Relaxed structures from a DFT study of O3 adsorbed on bare W(110)

They can include metastable forms and reference structures, such as a clean host or a free molecule. Learned potentials proposed many of the starting structures, and made any amorphous part.

A slab (O3W64), relaxed in r2SCAN+rVV10 with the first 32 atoms held:
67
Lattice="10.9511 0 0 -3.6504 10.3248 0 0 0 24" pbc="T T F"
W 0.913 1.291 5
W 3.65 1.291 5
W 6.388 1.291 5
W 9.126 1.291 5
W 0 3.872 5
W 2.738 3.872 5
W 5.476 3.872 5
W 8.213 3.872 5
W -0.913 6.453 5
W 1.825 6.453 5
W 4.563 6.453 5
W 7.301 6.453 5
W -1.825 9.034 5
W 0.913 9.034 5
W 3.65 9.034 5
W 6.388 9.034 5
W 0 0 7.235
W 2.738 0 7.235
W 5.476 0 7.235
W 8.213 0 7.235
W -0.913 2.581 7.235
W 1.825 2.581 7.235
W 4.563 2.581 7.235
W 7.301 2.581 7.235
W -1.825 5.162 7.235
W 0.913 5.162 7.235
W 3.65 5.162 7.235
W 6.388 5.162 7.235
W -2.738 7.744 7.235
W 0 7.744 7.235
W 2.738 7.744 7.235
W 5.476 7.744 7.235
W 0.905 1.293 9.48
W 3.643 1.3 9.502
W 6.387 1.286 9.479
W 9.12 1.292 9.479
W -0.011 3.879 9.471
W 2.737 3.878 9.505
W 5.475 3.876 9.466
W 8.206 3.873 9.479
W -0.923 6.455 9.474
W 1.83 6.457 9.49
W 4.557 6.46 9.472
W 7.292 6.453 9.478
W -1.841 9.044 9.462
W 0.912 9.041 9.485
W 3.649 9.034 9.461
W 6.381 9.04 9.483
W 0.002 0.035 11.634
W 7.307 2.587 11.629
W 10.027 2.607 11.643
W 6.372 5.162 11.622
W 9.113 5.181 11.644
W 5.462 7.741 11.622
W -0.103 7.804 11.595
W 8.183 7.772 11.639
W 4.543 10.322 11.639
W 2.732 0.03 11.708
W 4.619 2.548 11.716
W 1.735 2.672 11.678
W 3.69 5.11 11.718
W 0.831 5.242 11.691
W 2.724 7.709 11.703
W 1.872 10.263 11.653
O 4.167 0.883 12.856
O 3.193 3.438 12.862
O 2.263 6.066 12.868

A slab (O3W64), relaxed in r2SCAN+rVV10 with the first 32 atoms held:
67
Lattice="10.9511 0 0 -3.6504 10.3248 0 0 0 24" pbc="T T F"
W 0.913 1.291 5
W 3.65 1.291 5
W 6.388 1.291 5
W 9.126 1.291 5
W 0 3.872 5
W 2.738 3.872 5
W 5.476 3.872 5
W 8.213 3.872 5
W -0.913 6.453 5
W 1.825 6.453 5
W 4.563 6.453 5
W 7.301 6.453 5
W -1.825 9.034 5
W 0.913 9.034 5
W 3.65 9.034 5
W 6.388 9.034 5
W 0 0 7.235
W 2.738 0 7.235
W 5.476 0 7.235
W 8.213 0 7.235
W -0.913 2.581 7.235
W 1.825 2.581 7.235
W 4.563 2.581 7.235
W 7.301 2.581 7.235
W -1.825 5.162 7.235
W 0.913 5.162 7.235
W 3.65 5.162 7.235
W 6.388 5.162 7.235
W -2.738 7.744 7.235
W 0 7.744 7.235
W 2.738 7.744 7.235
W 5.476 7.744 7.235
W 0.899 1.272 9.454
W 3.623 1.306 9.496
W 6.384 1.293 9.468
W 9.117 1.294 9.476
W 0.024 3.852 9.496
W 2.738 3.873 9.457
W 5.455 3.886 9.493
W 8.213 3.871 9.468
W -0.908 6.45 9.468
W 1.846 6.439 9.493
W 4.575 6.47 9.46
W 7.309 6.45 9.476
W -1.819 9.027 9.476
W 0.913 9.034 9.468
W 3.645 9.041 9.476
W 6.387 9.032 9.483
W 8.205 0.01 11.634
W 4.595 2.55 11.618
W 7.294 2.587 11.633
W 10.013 2.576 11.63
W 0.872 5.182 11.618
W 6.416 5.168 11.626
W 9.126 5.159 11.631
W -2.726 7.739 11.634
W 0.007 7.739 11.633
W 2.734 7.771 11.626
W 5.487 7.76 11.608
W -0.909 10.299 11.629
W 1.822 10.323 11.631
W 7.299 10.322 11.606
W 3.671 5.191 11.834
W 1.799 2.544 11.977
O 1.898 2.682 13.693
O 3.602 5.094 13.658
O 3.532 4.993 14.917

A slab (O3W64), relaxed in rev-vdW-DF2 with the first 32 atoms held:
67
Lattice="10.9873 0 0 -3.6624 10.3589 0 0 0 24.0792" pbc="T T F"
W 0.916 1.295 5.016
W 3.662 1.295 5.016
W 6.409 1.295 5.016
W 9.156 1.295 5.016
W 0 3.885 5.016
W 2.747 3.885 5.016
W 5.494 3.885 5.016
W 8.24 3.885 5.016
W -0.916 6.474 5.016
W 1.831 6.474 5.016
W 4.578 6.474 5.016
W 7.325 6.474 5.016
W -1.831 9.064 5.016
W 0.916 9.064 5.016
W 3.662 9.064 5.016
W 6.409 9.064 5.016
W 0 0 7.259
W 2.747 0 7.259
W 5.494 0 7.259
W 8.24 0 7.259
W -0.916 2.59 7.259
W 1.831 2.59 7.259
W 4.578 2.59 7.259
W 7.325 2.59 7.259
W -1.831 5.179 7.259
W 0.916 5.179 7.259
W 3.662 5.179 7.259
W 6.409 5.179 7.259
W -2.747 7.77 7.259
W 0 7.77 7.259
W 2.747 7.77 7.259
W 5.494 7.77 7.259
W 0.908 1.3 9.508
W 3.655 1.305 9.529
W 6.408 1.292 9.507
W 9.15 1.298 9.508
W -0.011 3.893 9.5
W 2.747 3.892 9.534
W 5.492 3.89 9.493
W 8.232 3.886 9.507
W -0.925 6.478 9.502
W 1.836 6.478 9.519
W 4.572 6.482 9.498
W 7.316 6.474 9.506
W -1.847 9.076 9.489
W 0.915 9.072 9.512
W 3.66 9.064 9.488
W 6.402 9.071 9.51
W -0.109 7.836 11.633
W 0 0.037 11.668
W 2.735 0.04 11.739
W 4.635 2.551 11.746
W 7.331 2.595 11.662
W 10.058 2.619 11.677
W 1.738 2.689 11.713
W 3.702 5.127 11.746
W 6.392 5.178 11.656
W 9.139 5.2 11.679
W 0.827 5.27 11.726
W 2.73 7.737 11.733
W 5.478 7.765 11.654
W 8.208 7.801 11.672
W 1.884 10.294 11.682
W 4.558 10.354 11.67
O 4.189 0.873 12.897
O 3.214 3.45 12.902
O 2.28 6.087 12.909

A slab (O3W64), relaxed in vdW-DF2 with the first 32 atoms held:
67
Lattice="11.2424 0 0 -3.7475 10.5994 0 0 0 24.6384" pbc="T T F"
W 0.937 1.325 5.133
W 3.747 1.325 5.133
W 6.558 1.325 5.133
W 9.369 1.325 5.133
W 0 3.975 5.133
W 2.811 3.975 5.133
W 5.622 3.975 5.133
W 8.431 3.975 5.133
W -0.937 6.625 5.133
W 1.873 6.625 5.133
W 4.684 6.625 5.133
W 7.495 6.625 5.133
W -1.874 9.274 5.133
W 0.937 9.274 5.133
W 3.747 9.274 5.133
W 6.558 9.274 5.133
W 0 0 7.427
W 2.811 0 7.427
W 5.622 0 7.427
W 8.431 0 7.427
W -0.937 2.65 7.427
W 1.873 2.65 7.427
W 4.684 2.65 7.427
W 7.495 2.65 7.427
W -1.874 5.299 7.427
W 0.937 5.299 7.427
W 3.747 5.299 7.427
W 6.558 5.299 7.427
W -2.811 7.95 7.427
W 0 7.95 7.427
W 2.811 7.95 7.427
W 5.622 7.95 7.427
W 0.93 1.329 9.733
W 6.557 1.32 9.732
W 9.363 1.327 9.732
W -0.011 3.984 9.724
W 5.621 3.979 9.717
W 8.423 3.976 9.732
W -0.946 6.627 9.724
W 1.879 6.628 9.743
W 4.679 6.631 9.723
W 7.486 6.623 9.73
W -1.891 9.286 9.71
W 0.939 9.282 9.738
W 3.746 9.274 9.71
W 6.55 9.281 9.735
W 3.741 1.335 9.756
W 2.812 3.981 9.761
W 0.005 0.033 11.942
W 7.5 2.657 11.937
W 6.541 5.3 11.932
W 5.603 7.948 11.927
W -0.125 8.018 11.9
W 8.396 7.978 11.946
W 4.665 10.594 11.946
W 2.792 0.032 12.016
W 4.764 2.609 12.025
W 10.294 2.675 11.955
W 1.761 2.754 11.991
W 3.814 5.237 12.026
W 9.356 5.315 11.956
W 0.836 5.396 12.006
W 2.799 7.917 12.012
W 1.948 10.515 11.96
O 4.293 0.873 13.175
O 3.287 3.509 13.183
O 2.345 6.216 13.189
